Relaxed surfaces of CuZn2GaSe4 (I-42m)

Miller indices refer to the conventional cell with roughly a = 5.7 Å, c = 11.4 Å. A slab's termination, or an adsorbate's site, needn't be the most stable one. Unless it was free, the lattice is the bulk crystal's, which may come from another functional.

A (110) slab (3 Cu, 3 Ga, 12 Se and 6 Zn atoms), relaxed in r2SCAN with the first 8 atoms held:
24
Lattice="6.8741 0 0 -2.2456 6.4969 0 0 0 24.1176" pbc="T T F"
Zn 3.437 0 11.065
Se 3.432 2.452 11.059
Zn -1.123 3.248 11.065
Se -1.128 5.701 11.071
Cu 0 0 13.059
Se 0.036 2.415 13.059
Ga 2.314 3.248 13.059
Se 2.357 5.674 13.059
Se 3.36 2.504 6.744
Se -1.189 5.744 7.063
Zn 3.168 0.338 7.595
Zn 5.344 3.392 7.595
Cu 2.493 3.121 8.89
Ga 6.848 0.019 9.064
Se 0.098 2.443 9.087
Se 2.352 5.606 9.087
Se 3.464 2.429 15.025
Se -1.088 5.672 15.017
Zn -1.075 3.216 15.128
Zn 1.238 6.462 15.128
Ga 6.552 0.23 16.538
Cu 1.972 3.492 16.515
Se -0.028 2.461 17.198
Se 2.293 5.719 17.198

A (102) slab (6 Cu, 6 Ga, 24 Se and 12 Zn atoms), relaxed in r2SCAN:
48
Lattice="5.6406 0 0 0 15.8948 0 0 0 24.1189" pbc="T T F"
Se 1.432 0.012 6.818
Se 1.367 11.93 6.828
Se 1.426 3.925 7.011
Se 1.335 7.93 6.996
Cu 2.413 9.971 7.571
Zn 2.487 13.85 7.557
Ga 2.477 1.902 7.652
Zn 2.511 5.999 7.68
Zn 0.162 11.874 8.889
Cu 0.212 15.865 8.908
Zn 0.033 3.974 9.047
Ga 0.092 8.017 9.028
Se 4.274 9.941 9.042
Se 4.332 1.907 9.124
Se 4.352 13.931 9.086
Se 4.337 5.987 9.187
Se 1.47 7.918 11.047
Se 1.455 11.937 11.041
Se 1.51 15.854 10.978
Se 1.48 3.96 11.06
Cu 2.869 5.949 11.111
Zn 2.885 9.932 11.068
Ga 2.93 13.857 11.057
Zn 2.909 1.968 11.17
Zn 0.089 15.869 12.949
Cu 0.049 11.888 13.008
Se 4.33 1.983 13.14
Ga 0.109 3.98 13.061
Se 4.275 5.9 13.078
Zn 0.064 7.905 13.051
Se 4.29 9.919 13.072
Se 4.301 13.877 13.059
Se 1.517 11.85 14.931
Se 1.512 0.035 14.994
Se 1.532 3.906 15.033
Se 1.453 7.896 15.076
Ga 2.912 9.82 15.091
Zn 2.853 13.863 15.072
Cu 3.032 1.972 15.211
Zn 2.982 5.963 15.23
Zn 5.331 11.838 16.439
Ga 5.297 0.04 16.466
Cu 5.233 7.866 16.548
Zn 5.307 3.987 16.562
Se 4.156 9.907 17.123
Se 4.246 13.912 17.108
Se 4.252 1.93 17.301
Se 4.188 5.907 17.291

A (101) slab (6 Cu, 6 Ga, 24 Se and 12 Zn atoms), relaxed in r2SCAN with the first 22 atoms held:
48
Lattice="6.8741 0 0 -2.2456 10.288 0 0 0 29.2526" pbc="T T F"
Se -0.043 1.561 11.47
Se 2.271 6.705 11.47
Cu 4.56 1.041 12.108
Cu 0 6.185 12.108
Se 3.442 3.085 12.745
Se -1.118 8.229 12.745
Zn 1.123 2.587 13.367
Zn 3.437 7.731 13.367
Se -0.036 4.66 13.98
Se 2.279 9.804 13.98
Ga 4.56 4.134 14.626
Ga 0 9.278 14.626
Se 1.128 1.044 15.272
Se 3.442 6.188 15.272
Zn 5.683 0.536 15.886
Zn 1.123 5.68 15.886
Se 4.517 2.602 16.507
Se -0.043 7.746 16.507
Cu 2.246 2.082 17.145
Cu 4.56 7.226 17.145
Se 1.128 4.127 17.783
Se 3.442 9.271 17.783
Se 1.309 7.31 7.53
Se 5.739 2.321 7.576
Cu 6.48 0.259 7.993
Zn -0.59 6.768 8.711
Zn 3.758 1.794 8.827
Se 2.288 3.672 8.83
Se 4.639 8.588 9.003
Ga 0.08 3.059 9.546
Ga 2.281 8.118 9.488
Se 5.75 5.071 10.28
Se 1.214 10.214 10.267
Zn 3.356 4.624 10.807
Zn -1.135 9.796 10.861
Zn 5.724 3.568 18.447
Zn 1.139 8.771 18.387
Se 2.174 0.522 18.994
Se 4.446 5.651 18.973
Ga 6.733 0.112 19.692
Ga 2.184 5.023 19.772
Se 0.984 7.131 20.249
Se 5.717 2.146 20.421
Zn 3.325 2.029 20.474
Zn -1.449 7.143 20.514
Cu 2.678 8.176 21.282
Se 2.244 3.714 21.675
Se 4.692 9.035 21.725

A (001) slab (3 Cu, 3 Ga, 12 Se and 6 Zn atoms), relaxed in r2SCAN:
24
Lattice="5.6406 0 0 0 5.6406 0 0 0 30.9358" pbc="T T F"
Zn 0 2.82 8.327
Se 4.102 1.184 8.414
Se 1.539 4.456 8.414
Cu 2.82 2.82 9.738
Ga 0 0 9.895
Se 1.421 1.446 11.239
Se 4.22 4.194 11.239
Zn 2.82 0 12.652
Zn 0 2.82 12.685
Se 4.232 1.4 14.096
Se 1.409 4.241 14.096
Cu 0 0 15.468
Ga 2.82 2.82 15.468
Se 1.409 1.4 16.84
Se 4.232 4.241 16.84
Zn 2.82 0 18.284
Zn 0 2.82 18.251
Se 4.22 1.446 19.697
Se 1.421 4.194 19.697
Ga 0 0 21.041
Cu 2.82 2.82 21.198
Se 1.539 1.184 22.522
Se 4.102 4.456 22.522
Zn 0 2.82 22.609
